Relaxed surfaces of FeMn7 (P4/mmm)

Miller indices refer to the conventional cell with roughly a = 4.2 Å, c = 6.0 Å. A slab's termination, or an adsorbate's site, needn't be the most stable one. Unless it was free, the lattice is the bulk crystal's, which may come from another functional.

A (112) slab (5 Fe and 35 Mn atoms, net moment 26.9 μB), relaxed in r2SCAN with the first 8 atoms held:
40
Lattice="6.0232 0 0 0 8.5661 0 0 0 22.9001" pbc="T T F"
Mn 1.506 4.327 11.423
Mn 4.517 4.327 11.423
Mn 1.506 0.099 11.477
Mn 4.517 0.099 11.477
Mn 0 2.213 11.45
Fe 3.012 2.213 11.45
Mn 0 6.496 11.45
Mn 3.012 6.496 11.45
Mn 3.012 2.222 7.141
Mn 0 6.47 7.141
Mn 1.562 8.559 7.124
Mn 4.461 8.559 7.124
Mn 0 2.182 7.216
Fe 3.012 6.468 7.244
Mn 1.448 4.353 7.296
Mn 4.575 4.353 7.296
Mn 0 0.057 9.248
Mn 3.012 0.039 9.306
Mn 1.526 2.209 9.319
Mn 4.497 2.209 9.319
Mn 3.012 4.345 9.318
Mn 1.465 6.451 9.298
Mn 4.559 6.451 9.298
Fe 0 4.324 9.354
Fe 0 0.102 13.546
Mn 3.012 0.082 13.582
Mn 1.526 2.218 13.581
Mn 4.497 2.218 13.581
Mn 3.012 4.388 13.595
Mn 1.465 6.542 13.602
Mn 4.559 6.542 13.602
Mn 0 4.37 13.653
Mn 1.448 0.074 15.604
Mn 4.575 0.074 15.604
Mn 0 2.244 15.684
Fe 3.012 6.525 15.656
Mn 3.012 2.204 15.759
Mn 1.562 4.434 15.776
Mn 4.461 4.434 15.776
Mn 0 6.523 15.759

A (100) slab (3 Fe and 21 Mn atoms, net moment 16.9 μB), relaxed in r2SCAN with the first 8 atoms held:
24
Lattice="4.259 0 0 0 6.0909 0 0 0 24.9276" pbc="T T F"
Fe 0 0 11.399
Mn 2.13 1.484 11.399
Mn 0 3.045 11.399
Mn 2.13 4.607 11.399
Mn 2.13 0 13.529
Mn 0 1.484 13.529
Mn 2.13 3.045 13.529
Mn 0 4.607 13.529
Fe 0 0 7.12
Mn 2.13 1.485 7.06
Mn 2.13 4.606 7.06
Mn 0 3.045 7.23
Mn 2.13 0 9.22
Mn 2.13 3.045 9.223
Mn 0 1.471 9.325
Mn 0 4.62 9.325
Fe 0 0 15.629
Mn 0 3.045 15.643
Mn 2.13 1.484 15.69
Mn 2.13 4.607 15.69
Mn 0 1.471 17.685
Mn 0 4.62 17.685
Mn 2.13 0 17.802
Mn 2.13 3.045 17.827

A (110) slab (4 Fe and 28 Mn atoms, net moment 22.7 μB), relaxed in r2SCAN with the first 16 atoms held:
32
Lattice="6.0232 0 0 0 6.0909 0 0 0 24.8206" pbc="T T F"
Fe 0 0 10.152
Mn 3.012 0 10.152
Mn 0 3.045 10.152
Mn 3.012 3.045 10.152
Mn 1.506 1.484 11.657
Mn 4.517 1.484 11.657
Mn 1.506 4.607 11.657
Mn 4.517 4.607 11.657
Mn 0 0 13.163
Fe 3.012 0 13.163
Mn 0 3.045 13.163
Mn 3.012 3.045 13.163
Mn 1.506 1.484 14.669
Mn 4.517 1.484 14.669
Mn 1.506 4.607 14.669
Mn 4.517 4.607 14.669
Mn 0 0 7.001
Fe 3.012 0 7.149
Mn 0 3.045 7.131
Mn 3.012 3.045 7.161
Mn 1.47 1.449 8.634
Mn 4.553 1.449 8.634
Mn 1.47 4.642 8.634
Mn 4.553 4.642 8.634
Fe 0 0 16.186
Mn 3.012 0 16.177
Mn 0 3.045 16.172
Mn 3.012 3.045 16.227
Mn 1.452 1.468 17.686
Mn 4.571 1.468 17.686
Mn 1.452 4.623 17.686
Mn 4.571 4.623 17.686

A (001) slab (2 Fe and 14 Mn atoms, net moment 10 μB), relaxed in r2SCAN with the first 8 atoms held:
16
Lattice="4.259 0 0 0 4.259 0 0 0 24.9003" pbc="T T F"
Mn 2.13 0 10.108
Mn 0 2.13 10.108
Mn 0 0 11.669
Mn 2.13 2.13 11.669
Mn 2.13 0 13.231
Mn 0 2.13 13.231
Fe 0 0 14.715
Mn 2.13 2.13 14.715
Mn 2.13 0 7.133
Mn 0 2.13 7.133
Fe 0 0 8.639
Mn 2.13 2.13 8.636
Mn 2.13 0 16.215
Mn 0 2.13 16.215
Mn 0 0 17.652
Mn 2.13 2.13 17.772

A (312) slab (9 Fe and 63 Mn atoms, net moment 49.4 μB), relaxed in r2SCAN with the first 24 atoms held:
72
Lattice="8.5661 0 0 0.0958 10.4713 0 0 0 24.1654" pbc="T T F"
Mn 8.57 0.869 10.835
Mn 4.335 6.105 10.835
Mn 4.232 0.824 10.867
Mn 4.283 3.465 10.851
Fe 8.566 3.465 10.851
Mn 8.562 6.06 10.867
Mn 4.331 8.7 10.851
Mn 8.614 8.7 10.851
Mn 2.118 1.713 12.083
Mn 6.401 1.713 12.083
Mn 2.114 4.308 12.098
Mn 6.452 4.353 12.067
Mn 2.165 6.949 12.083
Fe 6.449 6.949 12.083
Mn 6.445 9.544 12.098
Mn 2.217 9.589 12.067
Mn 4.232 2.557 13.33
Mn 8.57 2.601 13.299
Mn 4.283 5.197 13.314
Mn 8.566 5.197 13.314
Mn 4.335 7.837 13.299
Mn 8.562 7.792 13.33
Fe 4.331 10.433 13.314
Mn 8.614 10.433 13.314
Mn 6.396 0.637 7.072
Mn 2.178 3.362 7.14
Mn 6.252 5.859 7.207
Mn 2.399 5.995 7.209
Mn 2.346 8.562 7.203
Mn 2.153 0.736 7.279
Fe 6.392 3.264 7.32
Mn 6.34 8.478 7.257
Mn 8.511 1.74 8.301
Mn 8.619 6.927 8.273
Mn 0.123 9.565 8.328
Mn 4.331 1.759 8.378
Mn 8.597 4.334 8.431
Mn 4.285 4.395 8.405
Mn 4.321 9.592 8.417
Fe 4.338 6.98 8.451
Mn 2.089 2.565 9.612
Mn 6.456 5.224 9.645
Mn 2.195 7.856 9.613
Fe 2.199 10.424 9.649
Mn 6.513 10.46 9.593
Mn 6.468 2.615 9.709
Mn 2.154 5.223 9.658
Mn 6.469 7.81 9.68
Mn 6.333 0.811 14.457
Fe 2.132 3.473 14.517
Mn 6.428 6.087 14.485
Mn 2.177 8.674 14.507
Mn 6.441 8.673 14.52
Mn 2.146 0.861 14.554
Mn 6.384 3.438 14.573
Mn 2.136 6.041 14.552
Mn 8.576 4.305 15.748
Fe 8.559 6.918 15.714
Mn 4.3 9.563 15.734
Mn 8.47 1.666 15.788
Mn 4.208 4.332 15.837
Mn 8.612 9.502 15.76
Mn 4.29 1.686 15.865
Mn 4.278 6.97 15.893
Fe 6.41 0.162 16.846
Mn 2.082 2.69 16.886
Mn 6.557 5.42 16.909
Mn 2.057 0.064 17.025
Mn 1.985 5.335 16.962
Mn 1.932 7.902 16.957
Mn 6.645 8.038 16.958
Mn 6.406 2.789 17.094

A (101) slab (3 Fe and 21 Mn atoms, net moment 15.6 μB), relaxed in r2SCAN with the first 8 atoms held:
24
Lattice="4.259 0 0 0 7.4323 0 0 0 23.9008" pbc="T T F"
Mn 0 4.987 10.63
Mn 2.13 1.335 10.675
Fe 0 2.551 11.525
Mn 2.13 6.267 11.525
Mn 0 0.115 12.42
Mn 2.13 3.767 12.376
Mn 2.13 1.331 13.27
Mn 0 5.047 13.27
Mn 2.13 4.022 7.191
Mn 0 7.165 7.184
Mn 2.13 1.291 8.026
Fe 0 4.948 8.223
Mn 0 2.506 8.838
Mn 2.13 6.254 8.816
Mn 0 0.057 9.785
Mn 2.13 3.752 9.765
Mn 0 2.554 14.091
Mn 2.13 6.317 14.194
Fe 0 0.1 15.068
Mn 2.13 3.836 15.16
Mn 2.13 1.327 15.778
Mn 0 5.129 15.821
Mn 0 2.487 16.667
Mn 2.13 6.416 16.736

A (111) slab (4 Fe and 28 Mn atoms, net moment 22.3 μB), relaxed in r2SCAN with the first 12 atoms held:
32
Lattice="6.0232 0 0 3.0116 6.7948 0 0 0 24.3864" pbc="T T F"
Mn 3.012 0.06 10.497
Mn 6.023 0.06 10.497
Mn 4.517 4.788 11.155
Mn 7.529 4.788 11.155
Mn 3.012 2.79 11.847
Fe 6.023 2.79 11.847
Mn 1.506 0.793 12.539
Mn 4.517 0.793 12.539
Mn 3.012 5.52 13.197
Mn 6.023 5.52 13.197
Mn 4.517 3.453 13.855
Mn 7.529 3.453 13.855
Mn 4.457 3.58 7.198
Mn 7.59 3.58 7.198
Mn 3.012 1.463 7.842
Mn 6.023 1.477 7.75
Mn 4.473 6.127 8.469
Mn 7.574 6.127 8.469
Fe 3.012 4.14 9.174
Mn 6.023 4.111 9.183
Mn 1.488 2.107 9.838
Mn 4.535 2.107 9.838
Mn 6.023 1.449 14.539
Fe 3.012 1.458 14.51
Mn 4.584 6.249 15.197
Mn 7.463 6.249 15.197
Mn 3.012 4.204 15.899
Mn 6.023 4.155 15.921
Mn 1.529 2.013 16.533
Mn 4.494 2.013 16.533
Fe 3.012 6.666 17.102
Mn 6.023 6.761 17.33

A (223) slab (9 Fe and 63 Mn atoms, net moment 49.6 μB), relaxed in r2SCAN with the first 28 atoms held:
72
Lattice="6.0232 0 0 3.0116 15.1666 0 0 0 24.8397" pbc="T T F"
Mn 3.012 9.784 10.443
Fe 6.023 9.784 10.443
Mn 4.517 7.696 10.768
Mn 7.529 7.696 10.768
Mn 3.012 5.544 11.048
Mn 6.023 5.544 11.048
Mn 1.506 3.393 11.327
Mn 4.517 3.393 11.327
Mn 3.012 1.304 11.652
Fe 6.023 1.304 11.652
Mn 4.517 14.382 11.978
Mn 7.529 14.382 11.978
Mn 3.012 12.231 12.257
Mn 6.023 12.231 12.257
Mn 4.517 10.079 12.536
Mn 7.529 10.079 12.536
Fe 3.012 7.99 12.862
Mn 6.023 7.99 12.862
Mn 1.506 5.902 13.187
Mn 4.517 5.902 13.187
Mn 3.012 3.75 13.467
Mn 6.023 3.75 13.467
Mn 1.506 1.599 13.746
Mn 4.517 1.599 13.746
Mn 3.012 14.677 14.071
Fe 6.023 14.677 14.071
Mn 4.517 12.588 14.397
Mn 7.529 12.588 14.397
Mn 1.566 2.914 7.22
Mn 4.457 2.914 7.22
Mn 6.023 0.753 7.387
Mn 3.012 0.73 7.476
Mn 4.464 13.688 7.681
Mn 7.582 13.688 7.681
Mn 6.023 11.602 7.991
Fe 3.012 11.626 8.094
Mn 4.566 9.518 8.423
Mn 7.48 9.518 8.423
Mn 3.012 7.374 8.617
Mn 6.023 7.352 8.672
Mn 1.549 5.169 8.929
Mn 4.475 5.169 8.929
Fe 3.012 3.102 9.266
Mn 6.023 3.065 9.273
Mn 1.486 0.979 9.559
Mn 4.537 0.979 9.559
Mn 3.012 14.007 9.841
Mn 6.023 14.03 9.767
Mn 4.554 11.878 10.127
Mn 7.492 11.878 10.127
Mn 3.012 10.438 14.681
Mn 6.023 10.431 14.738
Mn 4.494 8.29 14.977
Mn 7.553 8.29 14.977
Fe 6.023 6.205 15.225
Mn 3.012 6.171 15.26
Mn 1.426 4.12 15.561
Mn 4.597 4.12 15.561
Mn 6.023 1.942 15.883
Mn 3.012 2.026 15.878
Mn 4.568 14.971 16.102
Mn 7.479 14.971 16.102
Fe 3.012 12.846 16.44
Mn 6.023 12.868 16.508
Mn 4.476 10.77 16.834
Mn 7.57 10.77 16.834
Mn 6.023 8.525 17.046
Mn 3.012 8.54 17.138
Mn 1.479 6.336 17.324
Mn 4.544 6.336 17.324
Fe 3.012 4.154 17.513
Mn 6.023 4.185 17.779

A (102) slab (5 Fe and 35 Mn atoms, net moment 27.5 μB), relaxed in r2SCAN with the first 16 atoms held:
40
Lattice="4.259 0 0 0 10.4717 0 0 0 25.4909" pbc="T T F"
Mn 0 0.947 10.919
Fe 0 3.543 10.887
Mn 0 6.138 10.856
Mn 0 8.779 10.887
Mn 2.13 1.811 12.126
Mn 2.13 4.406 12.095
Mn 2.13 7.046 12.126
Mn 2.13 9.687 12.158
Mn 0 2.674 13.333
Fe 0 0.078 13.365
Mn 0 5.314 13.365
Mn 0 7.955 13.396
Mn 2.13 0.941 14.572
Mn 2.13 3.582 14.603
Mn 2.13 6.222 14.635
Mn 2.13 8.818 14.603
Mn 2.13 0.779 7.119
Mn 2.13 3.418 7.179
Mn 2.13 6.063 7.275
Mn 2.13 8.607 7.262
Mn 0 9.629 8.341
Mn 0 1.81 8.418
Mn 0 4.461 8.393
Fe 0 7.046 8.407
Mn 2.13 0.062 9.61
Mn 2.13 7.882 9.649
Mn 2.13 2.703 9.671
Mn 2.13 5.286 9.681
Mn 0 1.842 15.805
Mn 0 4.523 15.805
Fe 0 7.105 15.812
Mn 0 9.697 15.769
Mn 2.13 0.128 17.115
Mn 2.13 2.696 17.099
Mn 2.13 7.949 17.058
Mn 2.13 5.31 17.152
Fe 0 3.793 18.177
Mn 0 6.417 18.228
Mn 0 9.02 18.203
Mn 0 1.262 18.319

A (223) slab (9 Fe and 63 Mn atoms, net moment 50.4 μB), relaxed in r2SCAN with the first 28 atoms held:
72
Lattice="6.0232 0 0 3.0116 15.1666 0 0 0 24.8859" pbc="T T F"
Mn 4.517 9.49 10.489
Mn 7.529 9.49 10.489
Mn 3.012 7.338 10.768
Mn 6.023 7.338 10.768
Mn 1.506 5.187 11.048
Mn 4.517 5.187 11.048
Fe 3.012 3.098 11.373
Mn 6.023 3.098 11.373
Mn 1.506 1.009 11.699
Mn 4.517 1.009 11.699
Mn 3.012 14.025 11.978
Mn 6.023 14.025 11.978
Mn 4.517 11.873 12.257
Mn 7.529 11.873 12.257
Mn 3.012 9.784 12.583
Fe 6.023 9.784 12.583
Mn 4.517 7.696 12.908
Mn 7.529 7.696 12.908
Mn 3.012 5.544 13.187
Mn 6.023 5.544 13.187
Mn 1.506 3.393 13.467
Mn 4.517 3.393 13.467
Mn 3.012 1.304 13.792
Fe 6.023 1.304 13.792
Mn 4.517 14.382 14.118
Mn 7.529 14.382 14.118
Mn 3.012 12.231 14.397
Mn 6.023 12.231 14.397
Mn 3.012 2.65 7.161
Mn 6.023 2.691 7.299
Mn 1.569 0.417 7.408
Mn 4.454 0.417 7.408
Mn 3.012 13.471 7.677
Fe 6.023 13.499 7.8
Mn 4.458 11.351 8.158
Mn 7.589 11.351 8.158
Mn 6.023 9.19 8.34
Mn 3.012 9.164 8.409
Mn 1.469 6.953 8.614
Mn 4.554 6.953 8.614
Fe 6.023 4.795 8.924
Mn 3.012 4.879 9.009
Mn 1.569 2.78 9.328
Mn 4.454 2.78 9.328
Mn 6.023 0.682 9.519
Mn 3.012 0.624 9.593
Mn 4.471 13.696 9.837
Mn 7.575 13.696 9.837
Fe 3.012 11.593 10.205
Mn 6.023 11.609 10.165
Mn 4.543 10.073 14.694
Mn 7.503 10.073 14.694
Mn 6.023 7.939 15.004
Fe 3.012 7.973 14.959
Mn 1.568 5.871 15.312
Mn 4.455 5.871 15.312
Mn 6.023 3.774 15.558
Mn 3.012 3.686 15.663
Mn 1.454 1.611 15.836
Mn 4.569 1.611 15.836
Mn 3.012 14.678 16.231
Fe 6.023 14.658 16.165
Mn 4.559 12.581 16.531
Mn 7.487 12.581 16.531
Mn 3.012 10.375 16.752
Mn 6.023 10.35 16.854
Mn 4.453 8.188 17.011
Mn 7.594 8.188 17.011
Fe 6.023 6.039 17.373
Mn 3.012 6.066 17.504
Mn 1.442 3.967 17.716
Mn 4.581 3.967 17.716

A (213) slab (8 Fe and 56 Mn atoms, net moment 44.8 μB), relaxed in r2SCAN with the first 24 atoms held:
64
Lattice="8.5661 0 0 2.1176 9.2851 0 0 0 25.0722" pbc="T T F"
Mn 6.445 3.414 10.613
Mn 2.217 3.402 10.666
Fe 4.331 4.873 10.987
Mn 8.614 4.873 10.987
Mn 6.445 6.345 11.307
Mn 2.217 6.332 11.36
Mn 4.331 7.804 11.681
Mn 8.614 7.804 11.681
Mn 6.445 9.275 12.002
Mn 2.217 9.262 12.055
Fe 2.213 1.449 12.376
Mn 6.496 1.449 12.376
Mn 4.327 2.92 12.696
Mn 8.666 2.908 12.75
Mn 2.213 4.379 13.07
Mn 6.496 4.379 13.07
Mn 8.666 5.838 13.444
Mn 4.327 5.851 13.391
Fe 2.213 7.31 13.765
Mn 6.496 7.31 13.765
Mn 4.327 8.781 14.086
Mn 8.666 8.769 14.139
Mn 4.379 0.955 14.459
Mn 8.662 0.955 14.459
Mn 2.157 7.31 7.18
Mn 6.431 7.351 7.274
Mn 4.297 8.849 7.617
Mn 8.582 8.892 7.567
Mn 8.554 1.059 7.847
Mn 4.344 0.919 7.962
Mn 2.208 2.451 8.218
Fe 6.472 2.432 8.275
Mn 8.577 3.901 8.496
Mn 4.333 3.95 8.633
Mn 2.183 5.344 9.005
Mn 6.451 5.332 8.985
Mn 8.564 6.806 9.12
Mn 4.334 6.788 9.194
Mn 2.17 8.29 9.557
Fe 6.455 8.283 9.622
Mn 6.443 0.444 9.966
Mn 2.215 0.5 9.987
Mn 4.342 1.962 10.282
Mn 8.61 1.96 10.29
Mn 2.216 2.376 14.799
Mn 6.537 2.438 14.832
Fe 8.667 3.862 15.103
Mn 4.358 3.867 15.188
Mn 6.546 5.306 15.457
Mn 2.197 5.385 15.493
Mn 4.395 6.835 15.926
Mn 8.607 6.873 15.991
Mn 2.213 8.268 16.053
Mn 6.494 8.361 16.119
Fe 6.514 0.427 16.504
Mn 2.199 0.435 16.591
Mn 8.615 1.965 16.804
Mn 4.442 1.867 16.917
Mn 2.236 3.365 17.163
Mn 6.524 3.414 17.237
Mn 8.693 4.75 17.419
Mn 4.357 4.804 17.592
Fe 6.498 6.273 17.715
Mn 2.212 6.357 17.885

A (302) slab (8 Fe and 56 Mn atoms, net moment 43.2 μB), relaxed in r2SCAN with the first 28 atoms held:
64
Lattice="4.259 0 0 0 20.1606 0 0 0 24.5903" pbc="T T F"
Mn 0 5.966 10.34
Mn 0 0.961 10.357
Fe 0 11.041 10.357
Mn 0 16.116 10.373
Mn 2.13 2.376 11.017
Mn 2.13 7.381 11
Mn 2.13 12.386 10.984
Mn 2.13 17.461 11
Fe 0 3.721 11.644
Mn 0 13.801 11.644
Mn 0 18.806 11.627
Mn 0 8.796 11.66
Mn 2.13 0.061 12.287
Mn 2.13 5.066 12.271
Mn 2.13 10.141 12.287
Mn 2.13 15.217 12.303
Mn 0 1.476 12.947
Mn 0 6.481 12.93
Mn 0 11.486 12.914
Fe 0 16.562 12.93
Mn 2.13 2.821 13.574
Mn 2.13 7.897 13.59
Mn 2.13 12.902 13.574
Mn 2.13 17.907 13.557
Mn 0 4.166 14.201
Fe 0 9.242 14.217
Mn 0 14.317 14.233
Mn 0 19.322 14.217
Mn 2.13 9.242 7.167
Mn 2.13 19.144 7.196
Mn 0 15.715 7.828
Mn 0 0.411 7.87
Mn 0 10.618 7.917
Fe 0 5.484 7.976
Mn 2.13 1.877 8.367
Mn 2.13 11.981 8.419
Mn 2.13 6.937 8.519
Mn 2.13 17.006 8.534
Mn 0 8.266 8.992
Fe 0 18.339 9.02
Mn 0 13.253 9.117
Mn 0 3.192 9.215
Mn 2.13 4.576 9.541
Mn 2.13 14.657 9.58
Mn 2.13 9.729 9.701
Mn 2.13 19.717 9.658
Mn 2.13 15.67 14.842
Mn 2.13 0.614 14.942
Mn 2.13 5.514 14.896
Mn 2.13 10.594 14.919
Fe 0 1.974 15.307
Mn 0 12.022 15.424
Mn 0 6.955 15.64
Mn 0 17.066 15.593
Mn 2.13 8.29 16.029
Mn 2.13 18.476 16.128
Mn 2.13 13.324 16.182
Mn 2.13 2.944 16.308
Mn 0 0.007 16.706
Mn 0 4.454 16.673
Mn 0 9.692 16.706
Fe 0 14.67 16.714
Mn 2.13 16.035 17.32
Mn 2.13 5.961 17.402
